Relaxed structures from a DFT study of H2 adsorbed on a free sheet of graphene

They can include metastable forms and reference structures, such as a clean host or a free molecule. Learned potentials proposed many of the starting structures, and made any amorphous part.

A slab (C50H2), relaxed in r2SCAN+rVV10 with the first atom held:
52
Lattice="12.2736 0 0 -6.1368 10.6293 0 0 0 17" pbc="T T F"
C 0 0 5.001
C 2.455 0 4.978
C 4.909 0 4.965
C 7.364 0 4.968
C 9.819 0 4.984
C 0 1.417 4.992
C 2.455 1.417 4.977
C 4.91 1.417 4.965
C 7.364 1.417 4.967
C 9.819 1.417 4.98
C -1.227 2.126 4.983
C 1.227 2.126 4.982
C 3.682 2.126 4.969
C 6.137 2.126 4.964
C 8.591 2.126 4.971
C -1.227 3.543 4.974
C 1.227 3.543 4.973
C 3.682 3.543 4.966
C 6.137 3.543 4.964
C 8.592 3.543 4.968
C -2.455 4.252 4.969
C 0 4.252 4.971
C 2.455 4.252 4.967
C 4.909 4.252 4.965
C 7.364 4.252 4.965
C -2.455 5.669 4.966
C 0 5.669 4.966
C 2.455 5.669 4.966
C 4.909 5.669 4.968
C 7.364 5.669 4.968
C -3.682 6.378 4.967
C -1.227 6.378 4.965
C 1.227 6.378 4.965
C 3.682 6.378 4.968
C 6.137 6.378 4.971
C -3.682 7.795 4.97
C -1.227 7.795 4.964
C 1.227 7.795 4.965
C 3.682 7.795 4.974
C 6.137 7.795 4.979
C -4.909 8.504 4.98
C -2.455 8.504 4.967
C 0 8.504 4.964
C 2.455 8.504 4.971
C 4.909 8.504 4.983
C -4.909 9.921 4.989
C -2.455 9.921 4.968
C 0 9.921 4.964
C 2.455 9.921 4.974
C 4.909 9.921 4.992
H -3.738 9.544 7.901
H -3.52 8.853 8.063

A slab (C50H2), relaxed in r2SCAN+rVV10 with the first atom held:
52
Lattice="12.2736 0 0 -6.1368 10.6293 0 0 0 17" pbc="T T F"
C 0 0 5.001
C 2.455 0 4.994
C 4.909 0 4.987
C 7.364 0 4.986
C 9.819 0 4.993
C 0 1.417 4.998
C 2.455 1.417 4.993
C 4.91 1.417 4.988
C 7.364 1.417 4.987
C 9.819 1.417 4.992
C -1.227 2.126 4.994
C 1.227 2.126 4.994
C 3.682 2.126 4.989
C 6.137 2.126 4.987
C 8.592 2.126 4.989
C -1.227 3.543 4.99
C 1.228 3.543 4.989
C 3.682 3.543 4.986
C 6.137 3.543 4.986
C 8.592 3.543 4.988
C -2.455 4.252 4.988
C 0 4.252 4.988
C 2.455 4.252 4.985
C 4.91 4.252 4.986
C 7.364 4.252 4.987
C -2.455 5.669 4.987
C 0 5.669 4.984
C 2.455 5.669 4.981
C 4.91 5.669 4.985
C 7.364 5.669 4.987
C -3.682 6.378 4.988
C -1.227 6.378 4.985
C 1.227 6.377 4.981
C 3.682 6.378 4.983
C 6.137 6.378 4.988
C -3.682 7.795 4.99
C -1.227 7.795 4.985
C 1.228 7.795 4.981
C 3.682 7.795 4.985
C 6.137 7.795 4.992
C -4.909 8.503 4.994
C -2.455 8.503 4.989
C 0 8.504 4.984
C 2.455 8.504 4.983
C 4.909 8.503 4.992
C -4.909 9.921 4.998
C -2.455 9.921 4.99
C 0 9.921 4.985
C 2.455 9.921 4.987
C 4.91 9.921 4.996
H 2.184 7.175 7.743
H 2.59 7.043 8.351

A slab (C50H2), relaxed in r2SCAN+rVV10 with the first atom held:
52
Lattice="12.2736 0 0 -6.1368 10.6293 0 0 0 17" pbc="T T F"
C 0 0 5.001
C 2.455 0 5.009
C 4.909 0 5.012
C 7.364 0 5.01
C 9.819 0 5.006
C 0 1.417 5.005
C 2.455 1.417 5.009
C 4.91 1.417 5.012
C 7.364 1.417 5.011
C 9.819 1.417 5.008
C -1.227 2.126 5.008
C 1.227 2.126 5.008
C 3.682 2.126 5.011
C 6.137 2.126 5.012
C 8.592 2.126 5.011
C -1.227 3.543 5.01
C 1.228 3.543 5.009
C 3.682 3.543 5.011
C 6.137 3.543 5.012
C 8.592 3.543 5.011
C -2.455 4.252 5.011
C 0 4.252 5.009
C 2.455 4.252 5.009
C 4.909 4.252 5.011
C 7.364 4.252 5.012
C -2.455 5.669 5.011
C 0 5.669 5.009
C 2.455 5.669 5.007
C 4.909 5.669 5.01
C 7.364 5.669 5.012
C -3.682 6.378 5.012
C -1.227 6.378 5.011
C 1.228 6.378 5.007
C 3.682 6.378 5.007
C 6.137 6.378 5.01
C -3.682 7.795 5.011
C -1.227 7.795 5.011
C 1.228 7.795 5.007
C 3.682 7.795 5.005
C 6.137 7.795 5.008
C -4.909 8.504 5.009
C -2.455 8.504 5.011
C 0 8.504 5.01
C 2.455 8.504 5.005
C 4.909 8.504 5.006
C -4.909 9.921 5.006
C -2.455 9.921 5.011
C 0 9.921 5.011
C 2.455 9.921 5.008
C 4.91 9.921 5.004
H 2.093 7.245 7.925
H 2.787 7.023 8.069
